Relaxed structures: Fm-3m SrF2(111) on P63/m Ca5P3O12F(11-20)

8 cells of SrF2(111) on 1 of Ca5P3O12F(11-20), with [1-21] along [0001]; the film is strained by −1.1% and −3.0% in the plane and +2.0% along its normal. The learned potential PET-MAD placed the film on the substrate, for up to three pairs of terminations. DFT then relaxed up to 6 Å on each side of the interface, with the rest of the substrate held and the rest of the film rigid, and the same atoms of each slab alone.

The interface (40 Ca, 104 F, 96 O, 24 P and 48 Sr atoms), relaxed in r2SCAN+rVV10:
312
Lattice="6.8595 0 0 0 16.1424 0 0 0 53.76" pbc="T T F"
O 1.608 7.064 7.361
F 5.157 16.054 7.913
Ca 0.194 10.875 8.045
Ca 0.272 5.38 8.113
O 1.571 12.488 8.292
O 2.693 2.258 8.492
O 0.263 3.023 8.519
O 1.627 9.355 8.478
P 1.679 7.835 8.67
Ca 4.992 1.927 8.847
O 5.145 11.889 8.923
Ca 5.108 14.261 9.116
P 1.65 3.094 9.235
O 1.976 4.596 9.349
O 5.214 5.466 9.289
O 0.422 7.361 9.514
O 2.879 7.522 9.584
P 1.681 13.288 9.578
O 2.904 14.223 9.587
O 0.433 14.187 9.761
Ca 1.7 0.15 10.044
Ca 5.044 7.872 10.181
O 6.422 10.185 10.173
P 5.138 11.068 10.242
O 3.991 10.072 10.381
O 6.323 0.701 10.49
O 3.85 0.718 10.624
O 1.571 2.513 10.679
O 4.938 3.361 10.725
P 5.157 4.889 10.704
O 1.762 12.383 10.846
Ca 1.783 9.987 11.063
Ca 1.785 6.074 11.177
P 5.128 0.262 11.342
O 6.467 5.174 11.482
O 4.038 5.598 11.504
O 5.167 12.024 11.451
O 5.116 14.877 11.528
O 1.719 15.146 12.068
Ca 3.377 2.641 12.33
Ca 6.834 2.762 12.315
F 1.757 8.082 12.332
Ca 0.017 13.444 12.299
Ca 3.42 13.42 12.343
F 5.291 8.092 12.377
O 5.183 1.012 12.679
O 1.743 4.167 13.105
O 0.485 10.831 13.098
O 2.962 10.846 13.114
O 1.715 1.277 13.212
Ca 5.145 10.078 13.419
P 1.715 15.9 13.416
Ca 5.145 6.124 13.523
O 5.145 3.774 13.674
P 1.715 11.287 13.906
O 1.715 12.829 13.94
O 5.145 13.509 13.995
O 0.478 15.449 14.207
O 2.952 15.449 14.207
P 1.715 5.098 14.327
O 0.478 6.008 14.322
O 2.952 6.008 14.322
Ca 1.715 8.131 14.613
Ca 5.145 16.082 14.707
O 3.907 2.063 14.998
O 6.382 2.063 14.998
P 5.145 2.974 14.993
O 3.907 8.765 15.113
O 6.382 8.765 15.113
O 1.715 10.704 15.325
O 5.145 11.384 15.38
P 5.145 12.926 15.413
O 1.715 4.298 15.646
Ca 1.715 1.947 15.796
P 5.145 8.314 15.904
Ca 1.715 14.135 15.9
O 5.145 6.794 16.107
O 5.145 3.91 16.207
O 3.907 13.386 16.199
O 6.382 13.386 16.199
O 1.715 7.086 16.724
F 1.715 0 16.99
F 5.145 0 16.99
Ca 3.434 5.381 16.99
Ca 6.855 5.381 16.99
Ca 0.005 10.762 16.99
Ca 3.425 10.762 16.99
O 5.145 9.056 17.256
O 0.478 2.757 17.781
O 2.952 2.757 17.781
O 1.715 12.232 17.773
O 1.715 9.348 17.872
Ca 5.145 2.007 18.079
P 1.715 7.828 18.076
Ca 5.145 14.195 18.183
O 5.145 11.845 18.334
P 1.715 3.216 18.566
O 1.715 4.758 18.6
O 5.145 5.438 18.655
O 0.478 7.378 18.867
O 2.952 7.378 18.867
P 1.715 13.169 18.987
O 0.478 14.079 18.982
O 2.952 14.079 18.982
Ca 1.715 0.06 19.273
Ca 5.145 8.011 19.367
O 3.907 10.134 19.658
O 6.382 10.134 19.658
P 5.145 11.045 19.653
O 3.907 0.693 19.773
O 6.382 0.693 19.773
O 1.715 2.633 19.984
O 5.145 3.313 20.04
P 5.145 4.855 20.073
O 1.715 12.369 20.306
Ca 1.715 10.018 20.456
P 5.145 0.243 20.564
Ca 1.715 6.064 20.56
O 5.12 14.862 20.748
O 3.924 5.329 20.882
O 6.393 5.305 20.859
O 5.158 11.975 20.88
O 1.703 15.155 21.322
Ca 0.015 2.692 21.618
Ca 6.797 13.518 21.615
Ca 3.445 2.68 21.669
F 1.845 8.057 21.655
F 5.186 8.084 21.702
Ca 3.392 13.412 21.683
O 5.151 0.976 21.921
O 1.764 4.205 22.433
O 1.702 1.274 22.502
O 0.55 10.509 22.466
O 2.996 10.926 22.497
P 1.691 15.888 22.677
Ca 5.231 6.097 22.822
Ca 5.174 10.072 22.873
O 5.225 3.705 23.026
O 1.463 12.755 23.224
P 1.673 11.227 23.253
O 5.053 13.628 23.319
O 0.426 15.433 23.422
O 2.911 15.4 23.466
O 0.578 6.113 23.568
P 1.744 5.123 23.674
O 3.036 6 23.771
Ca 1.55 8.266 23.879
Ca 5.106 16.017 23.995
O 3.878 2.001 24.254
P 5.158 2.869 24.341
O 6.355 1.894 24.366
O 6.18 8.533 24.585
O 1.71 10.656 24.662
O 5.337 11.544 24.684
O 3.724 8.688 24.789
P 5.026 13.046 24.757
Ca 1.68 1.998 24.987
O 1.721 4.275 24.956
Ca 1.529 14.168 25.14
O 3.61 13.176 25.381
O 5.157 3.758 25.559
P 5.024 8.332 25.569
O 6.026 13.884 25.589
F 1.861 0.079 26.014
Ca 3.562 5.273 25.977
Ca 3.526 10.871 25.982
O 5.026 6.907 26.152
O 5.014 9.273 26.796
F 4.819 0.275 27.364
F 1.439 2.413 27.37
F 1.982 6.177 27.379
F 1.445 14.105 27.494
F 1.878 10.411 27.56
F 4.74 12.106 27.699
F 4.604 4.427 27.896
Sr 5.931 14.304 28.188
Sr 2.533 0.198 28.333
Sr 5.895 2.293 28.274
Sr 6.017 6.359 28.578
Sr 2.919 8.322 28.623
Sr 6.15 10.278 28.677
Sr 2.442 4.189 28.817
Sr 2.581 12.413 28.786
F 0.227 0.242 29.151
F 0.652 8.229 29.171
F 3.656 2.163 29.337
F 3.74 14.44 29.33
F 0.153 4.262 29.351
F 0.252 12.39 29.396
F 3.611 6.161 29.52
F 3.726 10.469 29.528
F 5.07 8.285 29.626
F 6.005 2.227 30.929
F 2.553 0.219 30.97
F 6.012 14.38 30.972
F 6.08 6.208 31.058
F 2.565 8.317 31.092
F 6.103 10.374 31.112
F 2.552 4.208 31.168
F 2.581 12.391 31.156
Sr 0.283 0.222 31.826
Sr 3.734 2.208 31.914
Sr 3.742 6.322 31.928
Sr 0.266 8.287 31.852
Sr 3.747 10.292 31.941
Sr 3.746 14.384 31.916
Sr 0.257 4.238 31.963
Sr 0.277 12.374 31.955
F 4.856 0.229 32.788
F 1.427 2.247 32.788
F 4.856 4.265 32.788
F 1.427 6.283 32.788
F 4.856 8.3 32.788
F 1.427 10.318 32.788
F 4.856 12.336 32.788
F 1.427 14.354 32.788
F 0.304 0.231 34.442
F 3.734 2.249 34.442
F 0.304 4.267 34.442
F 3.734 6.284 34.442
F 0.304 8.302 34.442
F 3.734 10.32 34.442
F 0.304 12.338 34.442
F 3.734 14.356 34.442
Sr 4.866 0.231 35.315
Sr 1.436 2.249 35.315
Sr 4.866 4.266 35.315
Sr 1.436 6.284 35.315
Sr 4.866 8.302 35.315
Sr 1.436 10.32 35.315
Sr 4.866 12.338 35.315
Sr 1.436 14.355 35.315
F 2.57 0.229 36.188
F 6 2.247 36.188
F 2.57 4.265 36.188
F 6 6.283 36.188
F 2.57 8.3 36.188
F 6 10.318 36.188
F 2.57 12.336 36.188
F 6 14.354 36.188
F 4.877 0.231 37.842
F 1.447 2.249 37.842
F 4.877 4.267 37.842
F 1.447 6.284 37.842
F 4.877 8.302 37.842
F 1.447 10.32 37.842
F 4.877 12.338 37.842
F 1.447 14.356 37.842
Sr 2.58 0.231 38.715
Sr 6.009 2.249 38.715
Sr 2.58 4.266 38.715
Sr 6.009 6.284 38.715
Sr 2.58 8.302 38.715
Sr 6.009 10.32 38.715
Sr 2.58 12.338 38.715
Sr 6.009 14.355 38.715
F 0.283 0.229 39.588
F 3.713 2.247 39.588
F 0.283 4.265 39.588
F 3.713 6.283 39.588
F 0.283 8.3 39.588
F 3.713 10.318 39.588
F 0.283 12.336 39.588
F 3.713 14.354 39.588
F 2.591 0.231 41.243
F 6.02 2.249 41.243
F 2.591 4.267 41.243
F 6.02 6.284 41.243
F 2.591 8.302 41.243
F 6.02 10.32 41.243
F 2.591 12.338 41.243
F 6.02 14.356 41.243
Sr 0.294 0.231 42.118
Sr 3.723 2.249 42.118
Sr 0.294 4.266 42.118
Sr 3.723 6.284 42.118
Sr 0.294 8.302 42.118
Sr 3.723 10.32 42.118
Sr 0.294 12.338 42.118
Sr 3.723 14.355 42.118
F 4.855 0.23 42.997
F 1.425 2.248 42.997
F 4.855 4.266 42.997
F 1.425 6.283 42.997
F 4.855 8.301 42.997
F 1.425 10.319 42.997
F 4.855 12.337 42.997
F 1.425 14.354 42.997
F 0.304 0.229 44.619
F 3.734 2.247 44.619
F 0.304 4.265 44.619
F 3.734 6.282 44.619
F 0.304 8.3 44.619
F 3.734 10.318 44.619
F 0.304 12.336 44.619
F 3.734 14.354 44.619
Sr 4.868 0.228 45.501
Sr 1.438 2.246 45.501
Sr 4.868 4.264 45.501
Sr 1.438 6.282 45.501
Sr 4.868 8.3 45.501
Sr 1.438 10.317 45.501
Sr 4.868 12.335 45.501
Sr 1.438 14.353 45.501
F 2.575 0.229 46.369
F 6.005 2.247 46.369
F 2.575 4.264 46.369
F 6.005 6.282 46.369
F 2.575 8.3 46.369
F 6.005 10.318 46.369
F 2.575 12.335 46.369
F 6.005 14.353 46.369

The strained slab of Fm-3m SrF2(111) alone (96 F and 48 Sr atoms), relaxed in r2SCAN+rVV10:
144
Lattice="6.8595 0 0 0 16.1424 0 0 0 32" pbc="T T F"
F 4.855 0.21 6.645
F 1.425 2.228 6.645
F 4.855 4.246 6.645
F 1.425 6.264 6.645
F 4.855 8.281 6.645
F 1.425 10.299 6.645
F 4.855 12.317 6.645
F 1.425 14.335 6.645
Sr 2.562 0.211 7.514
Sr 5.991 2.229 7.514
Sr 2.562 4.246 7.514
Sr 5.991 6.264 7.514
Sr 2.562 8.282 7.514
Sr 5.991 10.3 7.514
Sr 2.562 12.318 7.514
Sr 5.991 14.335 7.514
F 0.267 0.211 8.396
F 3.697 2.229 8.396
F 0.267 4.247 8.396
F 3.697 6.264 8.396
F 0.267 8.282 8.396
F 3.697 10.3 8.396
F 0.267 12.318 8.396
F 3.697 14.335 8.396
F 2.577 0.212 10.018
F 6.006 2.23 10.018
F 2.577 4.248 10.018
F 6.006 6.266 10.018
F 2.577 8.283 10.018
F 6.006 10.301 10.018
F 2.577 12.319 10.018
F 6.006 14.337 10.018
Sr 0.279 0.213 10.897
Sr 3.709 2.231 10.897
Sr 0.279 4.248 10.897
Sr 3.709 6.266 10.897
Sr 0.279 8.284 10.897
Sr 3.709 10.302 10.897
Sr 0.279 12.319 10.897
Sr 3.709 14.337 10.897
F 4.841 0.213 11.774
F 1.411 2.231 11.774
F 4.841 4.248 11.774
F 1.411 6.266 11.774
F 4.841 8.284 11.774
F 1.411 10.302 11.774
F 4.841 12.319 11.774
F 1.411 14.337 11.774
F 0.289 0.214 13.428
F 3.719 2.232 13.428
F 0.289 4.25 13.428
F 3.719 6.268 13.428
F 0.289 8.286 13.428
F 3.719 10.303 13.428
F 0.289 12.321 13.428
F 3.719 14.339 13.428
Sr 4.851 0.214 14.302
Sr 1.421 2.232 14.302
Sr 4.851 4.25 14.302
Sr 1.421 6.268 14.302
Sr 4.851 8.286 14.302
Sr 1.421 10.303 14.302
Sr 4.851 12.321 14.302
Sr 1.421 14.339 14.302
F 2.554 0.213 15.175
F 5.984 2.231 15.175
F 2.554 4.248 15.175
F 5.984 6.266 15.175
F 2.554 8.284 15.175
F 5.984 10.302 15.175
F 2.554 12.319 15.175
F 5.984 14.337 15.175
F 4.862 0.214 16.829
F 1.432 2.232 16.829
F 4.862 4.25 16.829
F 1.432 6.268 16.829
F 4.862 8.286 16.829
F 1.432 10.303 16.829
F 4.862 12.321 16.829
F 1.432 14.339 16.829
Sr 2.564 0.214 17.702
Sr 5.994 2.232 17.702
Sr 2.564 4.25 17.702
Sr 5.994 6.268 17.702
Sr 2.564 8.286 17.702
Sr 5.994 10.303 17.702
Sr 2.564 12.321 17.702
Sr 5.994 14.339 17.702
F 0.268 0.213 18.575
F 3.698 2.231 18.575
F 0.268 4.248 18.575
F 3.698 6.266 18.575
F 0.268 8.284 18.575
F 3.698 10.302 18.575
F 0.268 12.319 18.575
F 3.698 14.337 18.575
F 2.575 0.214 20.229
F 6.005 2.232 20.229
F 2.575 4.25 20.229
F 6.005 6.268 20.229
F 2.575 8.286 20.229
F 6.005 10.303 20.229
F 2.575 12.321 20.229
F 6.005 14.339 20.229
Sr 0.278 0.214 21.105
Sr 3.708 2.232 21.105
Sr 0.278 4.25 21.105
Sr 3.708 6.268 21.105
Sr 0.278 8.286 21.105
Sr 3.708 10.303 21.105
Sr 0.278 12.321 21.105
Sr 3.708 14.339 21.105
F 4.84 0.213 21.984
F 1.41 2.231 21.984
F 4.84 4.249 21.984
F 1.41 6.267 21.984
F 4.84 8.285 21.984
F 1.41 10.302 21.984
F 4.84 12.32 21.984
F 1.41 14.338 21.984
F 0.288 0.213 23.605
F 3.718 2.23 23.605
F 0.288 4.248 23.605
F 3.718 6.266 23.605
F 0.288 8.284 23.605
F 3.718 10.302 23.605
F 0.288 12.319 23.605
F 3.718 14.337 23.605
Sr 4.853 0.212 24.487
Sr 1.423 2.23 24.487
Sr 4.853 4.247 24.487
Sr 1.423 6.265 24.487
Sr 4.853 8.283 24.487
Sr 1.423 10.301 24.487
Sr 4.853 12.319 24.487
Sr 1.423 14.336 24.487
F 2.56 0.212 25.355
F 5.989 2.23 25.355
F 2.56 4.248 25.355
F 5.989 6.266 25.355
F 2.56 8.283 25.355
F 5.989 10.301 25.355
F 2.56 12.319 25.355
F 5.989 14.337 25.355
